Relaxed point defects in MgSiAl4As6 (I-42d)

Each is one defect in a periodic cell, named by the atoms that it adds and removes. Nearby atoms may have rearranged, and its site needn't be the most stable one. Unless it was free, the lattice is the bulk crystal's, which may come from another functional.

One interstitial Al atom (Al33As48Mg8Si8, charge +3), relaxed in r2SCAN:
97
Lattice="-11.4672 0 0 -5.7336 -11.4672 0 2.8668 2.8668 16.8069" pbc="T T T"
As -15.656 -9.955 1.423
As -9.969 -9.949 1.362
As -12.965 -7.255 1.363
As -7.279 -7.248 1.422
As -9.906 -4.274 1.362
As -4.189 -4.229 1.371
As -7.292 -1.464 1.361
As -1.544 -1.514 1.371
Al -5.733 -8.6 2.746
Al -11.32 -2.882 2.736
Al -5.88 -2.856 2.736
Al -11.466 -8.602 2.762
Al -2.861 -5.904 2.832
Al -8.598 -5.745 2.843
Al -8.602 0.006 2.841
Al -2.87 0.166 2.831
Al -2.871 -2.867 2.886
As -12.823 -10.046 4.197
As -7.08 -10.011 4.228
As -10.111 -7.159 4.2
As -4.386 -7.191 4.229
As -12.84 -4.309 4.192
As -7.109 -4.317 4.221
As -10.093 -1.418 4.221
As -4.361 -1.426 4.194
Al -14.332 -8.626 5.58
Al -8.601 -8.579 5.581
Al -8.602 -2.868 5.581
Al -5.738 -5.745 5.672
Al 0.005 0.008 5.672
Al -11.402 -5.806 5.757
Al -2.865 -2.87 5.775
Al -5.799 0.069 5.756
As -15.667 -10.103 7.014
As -9.914 -10.103 7.006
As -13.021 -7.102 7.005
As -7.268 -7.1 7.013
As -9.931 -4.349 7.025
As -7.272 -1.386 7.023
As -4.23 -4.397 7.054
As -1.502 -1.342 7.054
Mg -11.467 -8.602 8.403
Mg -5.736 -8.603 8.41
Si -8.595 -5.737 8.427
Mg -5.744 -2.862 8.446
Si -8.605 0.002 8.426
Si -2.865 -5.749 8.451
Mg -11.459 -2.875 8.451
Si -2.866 0.01 8.45
As -9.976 -7.078 9.797
As -4.246 -7.084 9.813
As -7.234 -4.399 9.816
As -1.498 -4.403 9.817
As -9.963 -1.338 9.817
As -4.235 -1.339 9.811
As -7.227 1.343 9.797
As -1.495 1.35 9.819
Al -14.329 -8.6 11.154
Al -8.607 -8.594 11.16
Al -11.467 -5.747 11.245
Al -5.733 -5.734 11.247
Al -8.598 -2.868 11.164
Al -2.872 -2.877 11.161
Al -5.736 0.004 11.233
Al 0.002 0.001 11.239
As -12.906 -7.236 12.609
As -7.172 -7.229 12.599
As -10.034 -4.242 12.595
As -4.299 -4.238 12.611
As -7.154 -1.501 12.597
As -1.434 -1.506 12.589
As -4.316 1.506 12.596
As 1.435 1.504 12.592
Al -8.59 0.007 13.917
Al -2.88 -0.008 13.913
Al -11.478 -8.603 14.042
Al -5.721 -8.582 14.012
Al -8.602 -5.734 13.951
Al -2.866 -5.736 13.963
Al -11.484 -2.891 14.011
Al -5.727 -2.865 14.039
As -10.074 -1.367 15.345
As -1.396 1.362 15.346
As -10.106 -7.07 15.387
As -4.374 -7.075 15.413
As -7.098 -4.396 15.387
As -1.363 -4.394 15.415
As -4.349 -1.324 15.397
As -7.121 1.323 15.403
Si -0.002 -0.005 16.611
Mg -8.611 -8.592 16.768
Mg -14.257 -8.525 16.759
Si -11.465 -5.75 16.786
Si -5.738 -5.719 16.783
Mg -8.592 -2.877 16.77
Mg -2.95 -2.942 16.755
Si -5.734 -0.002 16.773

One interstitial Al atom (Al33As48Mg8Si8, charge +2, atomic moments summing to 0.4 μB), relaxed in r2SCAN:
97
Lattice="-11.4672 0 0 -5.7336 -11.4672 0 2.8668 2.8668 16.8069" pbc="T T T"
As -15.663 -9.967 1.414
As -9.955 -9.954 1.376
As -12.979 -7.248 1.379
As -7.271 -7.238 1.415
As -9.917 -4.259 1.377
As -4.224 -4.266 1.374
As -7.279 -1.48 1.376
As -1.511 -1.472 1.37
Al -5.733 -8.602 2.749
Al -11.466 -8.601 2.761
Al -2.894 -5.888 2.85
Al -8.605 -5.744 2.845
Al -5.871 -2.893 2.755
Al -2.865 -2.87 2.84
Al -11.331 -2.846 2.755
Al -8.593 0.006 2.842
Al -2.843 0.149 2.846
As -12.826 -10.038 4.201
As -7.075 -9.998 4.24
As -10.106 -7.167 4.204
As -4.391 -7.212 4.246
As -12.834 -4.302 4.203
As -7.13 -4.325 4.24
As -10.068 -1.412 4.238
As -4.363 -1.438 4.203
Al -14.334 -8.635 5.592
Al -8.598 -8.575 5.587
Al -8.601 -2.87 5.604
Al -11.415 -5.799 5.736
Al -5.741 -5.75 5.674
Al -2.864 -2.87 5.743
Al 0.008 0.007 5.672
Al -5.786 0.057 5.732
As -15.668 -10.11 7.026
As -9.915 -10.101 7.006
As -13.015 -7.113 7.01
As -7.271 -7.097 7.026
As -9.94 -4.358 7.032
As -4.223 -4.396 7.047
As -7.261 -1.38 7.03
As -1.504 -1.348 7.05
Mg -11.463 -8.607 8.402
Mg -5.733 -8.601 8.411
Si -2.866 -5.753 8.44
Si -8.599 -5.732 8.43
Mg -11.462 -2.875 8.449
Mg -5.735 -2.865 8.438
Si -8.604 -0.006 8.429
Si -2.863 0.011 8.441
As -9.977 -7.078 9.798
As -4.243 -7.082 9.816
As -7.234 -4.391 9.814
As -1.501 -4.406 9.815
As -9.966 -1.342 9.822
As -4.232 -1.338 9.809
As -7.228 1.341 9.797
As -1.495 1.352 9.818
Al -14.328 -8.603 11.155
Al -8.606 -8.591 11.157
Al -11.468 -5.748 11.242
Al -5.733 -5.726 11.242
Al -8.601 -2.873 11.167
Al -2.87 -2.874 11.157
Al -5.738 0.001 11.227
Al -0.001 0.002 11.241
As -12.904 -7.238 12.607
As -7.172 -7.217 12.591
As -10.036 -4.248 12.594
As -4.3 -4.231 12.608
As -7.156 -1.504 12.59
As -1.435 -1.506 12.589
As -4.32 1.507 12.583
As 1.435 1.505 12.592
Al -8.588 0.003 13.917
Al -2.886 -0.001 13.905
Al -11.47 -8.603 14.042
Al -5.728 -8.576 14.004
Al -8.602 -5.733 13.959
Al -2.867 -5.734 13.955
Al -11.478 -2.888 14.012
Al -5.735 -2.864 14.04
As -10.073 -1.363 15.33
As -1.403 1.37 15.314
As -10.098 -7.076 15.398
As -4.379 -7.064 15.397
As -7.107 -4.389 15.397
As -1.359 -4.404 15.402
As -4.357 -1.321 15.387
As -7.109 1.322 15.392
Si -0.009 0.006 16.608
Mg -14.27 -8.534 16.734
Mg -2.936 -2.932 16.736
Si -11.465 -5.75 16.791
Si -5.738 -5.718 16.788
Mg -8.606 -2.863 16.784
Si -5.733 -0.002 16.78
Mg -2.863 2.863 16.779

One interstitial Si atom (Al32As48Mg8Si9, charge +4), relaxed in r2SCAN:
97
Lattice="-11.4672 0 0 -5.7336 -11.4672 0 2.8668 2.8668 16.8069" pbc="T T T"
As -15.647 -9.951 1.431
As -9.975 -9.941 1.352
As -12.955 -7.266 1.357
As -7.283 -7.254 1.43
As -9.897 -4.286 1.352
As -4.134 -4.186 1.402
As -1.591 -1.563 1.402
As -7.298 -1.455 1.35
Al -5.73 -8.601 2.744
Al -11.29 -2.895 2.73
Al -5.908 -2.847 2.731
Al -11.464 -8.604 2.763
Al -2.859 -5.951 2.831
Al -8.592 -5.742 2.842
Al -8.605 -0.001 2.841
Al -2.868 0.211 2.828
Si -2.869 -2.867 2.899
As -12.819 -10.055 4.193
As -7.073 -10.003 4.234
As -4.392 -7.2 4.236
As -10.114 -7.149 4.194
As -12.881 -4.294 4.155
As -7.102 -4.319 4.225
As -10.099 -1.419 4.224
As -4.321 -1.44 4.158
Al -14.336 -8.639 5.581
Al -8.6 -8.569 5.58
Al -8.602 -2.869 5.577
Al -5.741 -5.75 5.679
Al 0.006 0.011 5.677
Al -11.365 -5.836 5.806
Al -2.869 -2.866 5.8
Al -5.836 0.098 5.804
As -15.671 -10.102 7.018
As -9.901 -10.112 6.998
As -13.035 -7.094 6.995
As -7.272 -7.101 7.017
As -9.921 -4.339 7.035
As -7.283 -1.395 7.032
As -4.234 -4.403 7.055
As -1.5 -1.335 7.057
Mg -11.467 -8.602 8.391
Mg -5.739 -8.601 8.415
Si -8.591 -5.739 8.436
Si -8.611 0.005 8.433
Si -2.869 -5.747 8.462
Mg -11.462 -2.877 8.46
Mg -5.744 -2.86 8.452
Si -2.865 0.007 8.464
As -9.979 -7.081 9.793
As -4.248 -7.084 9.815
As -7.229 -4.402 9.82
As -1.498 -4.405 9.819
As -9.965 -1.336 9.818
As -4.237 -1.34 9.815
As -7.228 1.35 9.791
As -1.497 1.352 9.822
Al -14.328 -8.595 11.156
Al -8.612 -8.593 11.162
Al -11.467 -5.75 11.245
Al -8.595 -2.867 11.163
Al -2.873 -2.88 11.163
Al -5.738 0.009 11.228
Al 0 0.001 11.239
Al -5.731 -5.735 11.253
As -12.908 -7.23 12.615
As -7.175 -7.227 12.597
As -10.031 -4.245 12.589
As -4.297 -4.24 12.617
As -7.146 -1.5 12.592
As -1.435 -1.507 12.586
As -4.326 1.508 12.596
As 1.437 1.504 12.587
Al -8.602 -5.733 13.948
Al -8.584 0.008 13.9
Al -2.884 -0.007 13.896
Al -11.487 -8.601 14.045
Al -5.717 -8.578 13.999
Al -2.868 -5.734 13.973
Al -11.485 -2.898 13.996
Al -5.721 -2.863 14.04
As -10.065 -1.375 15.32
As -1.402 1.368 15.325
As -10.107 -7.072 15.383
As -4.382 -7.082 15.423
As -7.099 -4.393 15.382
As -1.355 -4.385 15.426
As -4.338 -1.316 15.402
As -7.133 1.316 15.412
Si 0.002 -0.006 16.548
Mg -8.609 -8.591 16.758
Mg -14.238 -8.505 16.758
Si -11.459 -5.755 16.782
Si -5.742 -5.71 16.778
Mg -2.97 -2.958 16.754
Mg -8.593 -2.878 16.763
Si -5.733 -0.003 16.77

One interstitial Si atom (Al32As48Mg8Si9, charge +3, atomic moments summing to 0.5 μB), relaxed in r2SCAN:
97
Lattice="-11.4672 0 0 -5.7336 -11.4672 0 2.8668 2.8668 16.8069" pbc="T T T"
As -15.657 -9.959 1.422
As -9.966 -9.947 1.364
As -12.968 -7.257 1.366
As -7.275 -7.246 1.421
As -9.905 -4.273 1.365
As -4.183 -4.224 1.372
As -7.292 -1.465 1.365
As -1.551 -1.518 1.371
Al -5.732 -8.601 2.746
Al -11.31 -2.876 2.745
Al -5.89 -2.863 2.746
Al -11.466 -8.601 2.762
Al -2.871 -5.915 2.841
Al -8.597 -5.746 2.845
Al -8.601 0.006 2.844
Al -2.861 0.179 2.839
Si -2.867 -2.868 2.864
As -12.828 -10.039 4.196
As -7.072 -10.004 4.235
As -10.104 -7.165 4.199
As -4.394 -7.199 4.237
As -12.855 -4.299 4.192
As -7.117 -4.322 4.232
As -10.085 -1.415 4.231
As -4.346 -1.438 4.193
Al -14.337 -8.63 5.585
Al -8.597 -8.577 5.585
Al -8.601 -2.868 5.591
Al -5.741 -5.746 5.68
Al 0.006 0.007 5.679
Al -11.39 -5.816 5.76
Al -2.866 -2.868 5.772
Al -5.812 0.079 5.758
As -15.669 -10.103 7.021
As -9.91 -10.106 7.003
As -13.024 -7.101 7.002
As -7.27 -7.099 7.021
As -9.931 -4.35 7.032
As -7.272 -1.384 7.03
As -4.229 -4.396 7.057
As -1.502 -1.343 7.06
Mg -11.466 -8.604 8.396
Mg -5.736 -8.601 8.415
Si -8.595 -5.737 8.432
Mg -5.743 -2.862 8.446
Si -8.607 0.002 8.43
Si -2.867 -5.749 8.451
Mg -11.46 -2.877 8.455
Si -2.865 0.01 8.452
As -9.979 -7.08 9.795
As -4.244 -7.083 9.816
As -7.234 -4.397 9.818
As -1.499 -4.405 9.819
As -9.963 -1.339 9.82
As -4.235 -1.339 9.813
As -7.226 1.346 9.796
As -1.497 1.352 9.821
Al -14.327 -8.6 11.155
Al -8.609 -8.592 11.158
Al -11.468 -5.75 11.244
Al -5.733 -5.732 11.247
Al -8.598 -2.87 11.165
Al -2.873 -2.878 11.16
Al -5.736 0.006 11.229
Al 0.001 0.002 11.238
As -12.905 -7.236 12.611
As -7.174 -7.225 12.595
As -10.034 -4.246 12.592
As -4.3 -4.236 12.612
As -7.152 -1.501 12.592
As -1.435 -1.506 12.586
As -4.318 1.507 12.592
As 1.436 1.504 12.59
Al -8.587 0.006 13.91
Al -2.883 -0.007 13.904
Al -11.476 -8.603 14.043
Al -5.722 -8.579 14.004
Al -8.602 -5.733 13.953
Al -2.867 -5.735 13.961
Al -11.483 -2.894 14.004
Al -5.729 -2.864 14.039
As -10.07 -1.371 15.329
As -1.4 1.366 15.329
As -10.101 -7.074 15.39
As -4.382 -7.07 15.408
As -7.103 -4.392 15.389
As -1.356 -4.4 15.411
As -4.351 -1.319 15.394
As -7.119 1.318 15.4
Si -0.002 -0.004 16.581
Mg -14.252 -8.517 16.739
Mg -2.953 -2.949 16.736
Mg -8.605 -8.597 16.773
Si -11.461 -5.754 16.787
Si -5.74 -5.714 16.785
Mg -8.597 -2.872 16.776
Si -5.733 -0.002 16.776

As in place of one Mg atom (Al32As49Mg7Si8, charge +3), relaxed in r2SCAN:
96
Lattice="-11.4672 0 0 -5.7336 -11.4672 0 2.8668 2.8668 16.8069" pbc="T T T"
Mg -5.734 -0.001 0.001
Si -8.589 -8.598 0.092
Si -8.61 -2.872 0.091
As -15.714 -9.997 1.39
As -9.943 -9.98 1.414
As -13.056 -7.297 1.398
As -7.239 -7.189 1.4
As -9.956 -4.283 1.4
As -4.141 -4.176 1.401
As -7.256 -1.489 1.415
As -1.482 -1.472 1.39
Al -11.48 -8.609 2.769
Al -5.806 -8.571 2.797
Al -2.862 -5.735 2.832
Al -11.388 -2.899 2.795
Al -5.717 -2.86 2.767
Al -8.597 -5.736 2.878
Al -8.592 -0.078 2.894
Al -2.872 0.077 2.893
As -12.858 -10.037 4.191
As -7.098 -10.021 4.247
As -10.115 -7.168 4.199
As -4.35 -7.181 4.183
As -12.842 -4.286 4.182
As -7.081 -4.301 4.199
As -10.104 -1.443 4.247
As -4.342 -1.428 4.189
Al -14.333 -8.603 5.583
Al -8.625 -8.587 5.599
Al -5.732 -5.751 5.649
Al -11.459 -5.719 5.65
Al -8.574 -2.882 5.593
Al -2.865 -2.864 5.577
Al -5.735 -0.001 5.646
Al -0.002 0.001 5.694
As -15.667 -10.094 7.017
As -9.954 -10.101 7.007
As -12.989 -7.092 6.989
As -7.264 -7.101 7.006
As -9.929 -4.365 7.006
As -4.199 -4.377 6.985
As -7.251 -1.369 7.003
As -1.541 -1.37 7.014
Mg -11.462 -8.586 8.402
Mg -5.748 -8.606 8.41
Si -8.589 -5.727 8.407
Si -2.86 -5.733 8.392
Mg -11.464 -2.867 8.398
Mg -5.726 -2.88 8.389
Si -8.592 -0.002 8.401
Si -2.887 -0.009 8.407
As -9.953 -7.069 9.807
As -4.237 -7.069 9.786
As -7.223 -4.385 9.811
As -1.498 -4.39 9.796
As -4.247 -1.356 9.81
As -9.962 -1.344 9.795
As -7.223 1.34 9.794
As -1.521 1.332 9.806
Al -14.335 -8.6 11.115
Al -8.602 -8.601 11.161
Al -11.448 -5.715 11.208
Al -5.726 -5.734 11.219
Al -8.595 -2.855 11.154
Al -2.869 -2.882 11.155
Al -5.736 -0.002 11.221
Al -0.02 -0.021 11.203
As -12.9 -7.224 12.563
As -7.14 -7.234 12.612
As -10.018 -4.233 12.605
As -4.312 -4.247 12.625
As -7.155 -1.487 12.625
As -1.446 -1.501 12.605
As -4.325 1.5 12.615
As 1.43 1.489 12.56
Al -8.586 -5.739 13.945
Al -2.793 -5.708 13.918
Al -8.675 -0.026 13.916
Al -2.878 0.004 13.945
Al -5.749 -8.683 14.002
Al -11.452 -8.521 14.003
Al -11.466 -2.868 14.014
Al -5.733 -2.867 14.065
As -10.086 -7.071 15.396
As -4.333 -7.112 15.413
As -7.039 -4.467 15.404
As -1.397 -4.355 15.401
As -10.07 -1.377 15.401
As -4.426 -1.267 15.402
As -1.38 1.336 15.398
As -7.135 1.375 15.414
Si -11.481 -5.722 16.713
Si 0.015 -0.013 16.715
Mg -8.596 -2.957 16.803
Mg -2.87 -2.777 16.802
As 2.867 2.867 16.804

Mg in place of one As atom (Al32As47Mg9Si8, charge +1), loosely relaxed in r2SCAN:
96
Lattice="-11.4672 0 0 -5.7336 -11.4672 0 2.8668 2.8668 16.8069" pbc="T T T"
Mg -16.677 -10.966 0.397
As -13.073 -7.301 1.287
As -9.919 -9.985 1.372
As -7.234 -7.245 1.383
As -9.948 -4.253 1.386
As -4.179 -4.166 1.364
As -7.307 -1.474 1.409
As -1.393 -1.362 1.352
Mg -14.756 -9.058 2.274
Al -11.47 -8.617 2.678
Al -11.528 -2.908 2.72
Al -5.755 -2.876 2.746
Al -8.624 -5.756 2.825
Al -2.886 -5.726 2.756
Al -2.888 -0.056 2.811
Al -6.013 -8.701 2.901
Al -8.76 -0.276 2.98
As -12.908 -10.077 4.13
As -4.376 -7.251 4.136
As -10.145 -7.193 4.177
As -12.881 -4.346 4.171
As -7.116 -4.335 4.183
As -4.395 -1.459 4.188
As -7.242 -10.135 4.337
As -10.219 -1.611 4.342
Al -2.894 -2.897 5.547
Al -14.34 -8.636 5.61
Al -8.703 -8.612 5.619
Al -5.781 -5.775 5.635
Al -11.485 -5.745 5.628
Al -8.603 -2.957 5.626
Al -5.757 -0.043 5.64
Al -0.044 -0.059 5.728
As -15.687 -10.128 7.009
As -10.018 -10.123 7.034
As -12.99 -7.122 6.993
As -7.3 -7.128 7.001
As -9.961 -4.419 7.036
As -4.214 -4.426 6.957
As -7.283 -1.387 6.99
As -1.587 -1.419 7.043
Mg -5.744 -8.604 8.394
Si -2.864 -5.754 8.395
Si -8.604 -5.748 8.44
Mg -11.467 -2.878 8.426
Mg -5.723 -2.893 8.361
Si -8.593 -0.005 8.413
Si -2.91 -0.021 8.423
Mg -11.476 -8.586 8.457
As -4.231 -7.084 9.782
As -7.222 -4.376 9.798
As -1.5 -4.412 9.803
As -4.263 -1.372 9.806
As -9.966 -1.329 9.799
As -7.236 1.333 9.817
As -1.511 1.339 9.778
As -9.946 -7.087 9.852
Al -14.33 -8.593 11.165
Al -8.557 -8.606 11.195
Al -5.712 -5.723 11.206
Al -2.855 -2.867 11.157
Al -8.569 -2.816 11.166
Al -5.728 -0.008 11.246
Al 0.011 0.038 11.224
Al -11.455 -5.725 11.256
As -12.897 -7.226 12.602
As -7.071 -7.233 12.608
As -9.999 -4.195 12.575
As -4.323 -4.212 12.58
As -1.42 -1.453 12.565
As -4.282 1.478 12.596
As 1.444 1.519 12.62
As -7.162 -1.442 12.663
Al -8.524 -5.704 13.882
Al -2.878 -5.694 13.929
Al -11.438 -8.608 14.018
Al -11.417 -2.778 13.979
Al -2.834 0.017 13.975
Al -8.57 0.104 14.038
Al -5.636 -8.565 14.119
Al -5.713 -2.838 14.057
As -1.365 -4.284 15.245
As -10.014 -7.055 15.25
As -7.068 -4.4 15.394
As -10.066 -1.291 15.411
As -4.35 -1.31 15.422
As -1.346 1.382 15.418
As -4.194 -7.077 15.526
As -7.105 1.496 15.536
Si -11.618 -5.863 16.481
Mg -8.64 -8.568 16.779
Si -5.702 -5.748 16.779
Mg -8.596 -2.883 16.769
Mg -2.816 -2.853 16.781
Si -5.749 0.014 16.798
Si 0.074 0.091 16.802

Mg in place of one As atom (Al32As47Mg9Si8, charge +3), loosely relaxed in r2SCAN:
96
Lattice="-11.4672 0 0 -5.7336 -11.4672 0 2.8668 2.8668 16.8069" pbc="T T T"
Mg -16.954 -11.199 0.229
As -13.022 -7.261 1.317
As -7.299 -7.176 1.319
As -4.165 -4.185 1.344
As -7.236 -1.531 1.342
As -9.911 -9.991 1.361
As -9.961 -4.243 1.384
As -1.454 -1.415 1.374
Mg -14.729 -9.037 2.379
Al -11.419 -8.623 2.676
Al -11.518 -2.905 2.708
Al -5.714 -2.906 2.736
Al -8.647 -5.731 2.822
Al -2.872 -5.677 2.774
Al -2.894 -0.046 2.809
Al -6.104 -8.481 2.916
Al -8.414 -0.467 3.127
As -12.887 -10.048 4.144
As -4.356 -7.22 4.135
As -10.14 -7.184 4.171
As -12.856 -4.323 4.184
As -7.115 -4.33 4.164
As -4.392 -1.454 4.178
As -7.186 -10.117 4.265
As -10.202 -1.549 4.28
Al -2.891 -2.889 5.548
Al -14.361 -8.634 5.65
Al -8.681 -8.607 5.59
Al -11.492 -5.754 5.634
Al -8.611 -2.959 5.61
Al -5.804 -5.748 5.654
Al -5.727 -0.071 5.674
Al -0.024 -0.027 5.718
As -4.214 -4.425 6.949
As -15.694 -10.128 7.028
As -9.991 -10.116 7.013
As -13.004 -7.12 6.994
As -7.299 -7.134 6.99
As -9.971 -4.417 7.017
As -7.299 -1.392 6.98
As -1.574 -1.403 7.009
Mg -11.485 -8.601 8.435
Mg -5.766 -8.612 8.41
Si -8.615 -5.755 8.424
Si -2.886 -5.76 8.401
Mg -11.484 -2.882 8.407
Mg -5.743 -2.906 8.36
Si -8.606 -0.024 8.423
Si -2.9 -0.027 8.412
As -9.961 -7.097 9.823
As -4.254 -7.092 9.786
As -7.241 -4.394 9.792
As -1.516 -4.416 9.786
As -9.985 -1.356 9.798
As -4.267 -1.381 9.782
As -7.238 1.316 9.8
As -1.522 1.32 9.792
Al -14.348 -8.616 11.139
Al -2.88 -2.887 11.139
Al -8.589 -8.621 11.177
Al -11.476 -5.745 11.222
Al -5.741 -5.738 11.213
Al -8.595 -2.849 11.161
Al -5.743 -0.03 11.23
Al -0.006 0.002 11.226
As -7.125 -7.252 12.609
As -12.912 -7.245 12.573
As -10.037 -4.237 12.579
As -4.33 -4.237 12.581
As -7.183 -1.472 12.638
As -1.452 -1.495 12.573
As -4.31 1.471 12.587
As 1.427 1.498 12.595
Al -8.572 -5.726 13.892
Al -2.892 -5.741 13.899
Al -2.866 0.001 13.948
Al -11.492 -8.634 13.995
Al -5.74 -2.865 14.03
Al -11.439 -2.815 13.981
Al -8.6 0.061 13.992
Al -5.678 -8.6 14.074
As -10.084 -7.107 15.315
As -1.408 -4.344 15.303
As -7.104 -4.424 15.374
As -10.092 -1.319 15.392
As -4.384 -1.323 15.386
As -1.36 1.347 15.384
As -4.268 -7.08 15.462
As -7.123 1.43 15.49
Si -11.446 -5.682 16.534
Mg -8.563 -2.846 16.723
Mg -8.583 -8.584 16.762
Si -5.731 -5.75 16.752
Mg -2.838 -2.808 16.764
Si -5.766 -0.017 16.776
Si 0.054 0.067 16.765

Mg in place of one As atom (Al32As47Mg9Si8, charge +5), loosely relaxed in r2SCAN:
96
Lattice="-11.4672 0 0 -5.7336 -11.4672 0 2.8668 2.8668 16.8069" pbc="T T T"
Mg -11.499 -5.734 0.009
As -9.926 -10.029 1.377
As -15.643 -9.922 1.435
As -7.286 -7.246 1.394
As -9.935 -4.239 1.398
As -4.204 -4.248 1.376
As -7.235 -1.54 1.36
As -1.528 -1.507 1.379
As -13.066 -7.271 1.459
Al -11.159 -8.237 2.472
Al -8.992 -0.339 2.558
Al -11.52 -2.91 2.72
Al -5.771 -8.595 2.76
Al -8.577 -5.715 2.824
Al -5.738 -2.976 2.758
Al -2.749 0.001 2.847
Al -2.894 -5.689 2.864
Mg -5.962 0.179 2.9
As -7.082 -10.018 4.222
As -4.439 -7.098 4.171
As -12.848 -4.31 4.205
As -7.12 -4.301 4.224
As -4.338 -1.443 4.181
As -10.063 -7.13 4.262
As -10.194 -1.513 4.25
Al -8.548 -8.589 5.59
Al -8.627 -2.917 5.567
Al -11.477 -5.69 5.674
Al -5.773 -5.7 5.698
Al -2.792 -2.931 5.674
Al -0.036 0.004 5.667
Al -14.69 -8.23 5.909
Al -5.401 -0.297 6.063
As -7.341 -1.305 6.947
As -15.646 -10.134 6.972
As -7.259 -7.094 7.035
As -9.94 -4.362 7.03
As -4.218 -4.357 7.036
As -1.532 -1.347 7.038
As -9.867 -10.041 7.091
As -12.977 -7.036 7.073
Mg -5.733 -8.612 8.422
Si -8.607 -5.731 8.433
Mg -11.46 -2.861 8.433
Mg -5.762 -2.843 8.412
Mg -11.482 -8.585 8.458
Si -2.869 -5.68 8.486
Si -2.826 0.002 8.501
Si -8.584 0.051 8.483
As -9.968 -7.061 9.818
As -4.237 -7.068 9.808
As -7.244 -4.372 9.802
As -1.494 -4.356 9.845
As -9.964 -1.318 9.803
As -4.253 -1.331 9.814
As -7.216 1.363 9.845
As -1.464 1.349 9.853
Al -14.344 -8.584 11.181
Al -8.594 -8.582 11.168
Al -5.736 -5.719 11.229
Al -8.606 -2.851 11.163
Al -2.883 -2.856 11.184
Al -11.468 -5.721 11.253
Al -5.73 0.003 11.27
Al 0.015 -0.007 11.275
As -12.905 -7.221 12.604
As -7.158 -7.213 12.596
As -10.039 -4.214 12.596
As -4.31 -4.237 12.614
As -7.175 -1.487 12.616
As -1.434 -1.502 12.609
As -4.291 1.507 12.598
As 1.44 1.501 12.619
Al -8.604 -5.719 13.912
Al -2.854 -5.719 13.95
Al -2.864 0.004 13.929
Al -11.475 -8.606 14.005
Al -5.737 -8.601 14.022
Al -11.474 -2.873 14.044
Al -5.756 -2.875 14.031
Al -8.613 -0.01 13.968
As -10.107 -7.058 15.344
As -4.358 -7.078 15.393
As -7.146 -4.387 15.402
As -1.37 -4.399 15.415
As -10.114 -1.345 15.416
As -4.352 -1.348 15.378
As -1.351 1.313 15.368
As -7.114 1.359 15.392
Mg -8.612 -8.612 16.617
Si -11.448 -5.756 16.736
Si -5.692 -5.673 16.699
Si -5.808 -0.079 16.687
Mg -2.871 -8.596 16.801
Mg -2.879 -2.881 16.79
Si -0.011 0.002 16.782

Mg in place of one As atom (Al32As47Mg9Si8, charge -1), loosely relaxed in r2SCAN:
96
Lattice="-11.4672 0 0 -5.7336 -11.4672 0 2.8668 2.8668 16.8069" pbc="T T T"
Mg -11.507 -11.453 0.002
Mg -11.498 -5.777 0.012
Si -8.596 -2.86 -0.001
Si -2.783 -2.784 0.029
Mg -16.587 -10.827 0.592
As -13.09 -7.358 1.324
As -9.926 -9.97 1.379
As -7.368 -7.125 1.39
As -9.999 -4.215 1.389
As -4.14 -4.231 1.372
As -7.197 -1.597 1.412
As -1.404 -1.336 1.36
Mg -14.856 -9.146 2.261
Al -6.011 -8.778 2.556
Al -11.489 -8.648 2.725
Al -11.536 -2.857 2.743
Al -8.788 -0.271 2.717
Al -2.889 -5.79 2.8
Al -8.695 -5.703 2.838
Al -5.707 -2.954 2.756
Al -2.877 -0.023 2.835
As -12.907 -10.116 4.134
As -4.438 -7.286 4.108
As -10.161 -7.186 4.199
As -12.88 -4.344 4.176
As -7.119 -4.347 4.209
As -4.393 -1.464 4.19
As -7.206 -10.046 4.278
As -10.158 -1.574 4.304
Al -2.889 -2.889 5.547
Al -14.349 -8.639 5.553
Al -8.683 -8.618 5.603
Al -5.76 -5.815 5.618
Al -11.494 -5.739 5.642
Al -8.61 -2.935 5.612
Al -5.765 -0.023 5.627
Al -0.031 -0.022 5.642
As -15.687 -10.121 6.995
As -10.005 -10.124 7.032
As -13.009 -7.127 6.985
As -7.301 -7.129 7.015
As -9.953 -4.41 7.04
As -4.222 -4.419 6.96
As -7.275 -1.387 6.998
As -1.556 -1.39 7.008
Mg -11.478 -8.587 8.435
Mg -5.737 -8.608 8.389
Si -8.606 -5.75 8.441
Si -2.868 -5.747 8.387
Mg -11.465 -2.86 8.407
Mg -5.723 -2.891 8.367
Si -8.594 0.002 8.397
Si -2.889 -0.013 8.407
As -4.228 -7.083 9.785
As -7.224 -4.377 9.808
As -1.495 -4.404 9.796
As -4.245 -1.368 9.8
As -9.966 -1.32 9.801
As -7.235 1.338 9.814
As -1.5 1.341 9.792
As -9.951 -7.092 9.855
Al -14.325 -8.591 11.174
Al -8.557 -8.608 11.202
Al -5.709 -5.728 11.211
Al -2.851 -2.865 11.162
Al -8.572 -2.811 11.169
Al -5.721 -0.007 11.238
Al 0.023 0.044 11.242
Al -11.461 -5.725 11.255
As -12.895 -7.223 12.611
As -7.065 -7.24 12.613
As -10.008 -4.192 12.574
As -4.316 -4.221 12.583
As -1.413 -1.454 12.574
As -4.284 1.477 12.602
As 1.458 1.525 12.643
As -7.161 -1.433 12.659
Al -8.534 -5.71 13.878
Al -11.443 -8.616 14.043
Al -2.883 -5.703 13.963
Al -11.421 -2.784 14.004
Al -2.832 0.017 13.988
Al -5.719 -2.843 14.05
Al -8.541 0.12 14.078
Al -5.623 -8.549 14.152
As -9.999 -7.066 15.252
As -1.353 -4.302 15.269
As -7.105 -4.384 15.374
As -10.056 -1.294 15.422
As -4.35 -1.326 15.405
As -1.335 1.374 15.43
As -4.188 -7.073 15.571
As -7.109 1.525 15.589
Si -11.623 -5.912 16.509
Si -5.724 -5.702 16.783
Mg -2.837 -2.88 16.801
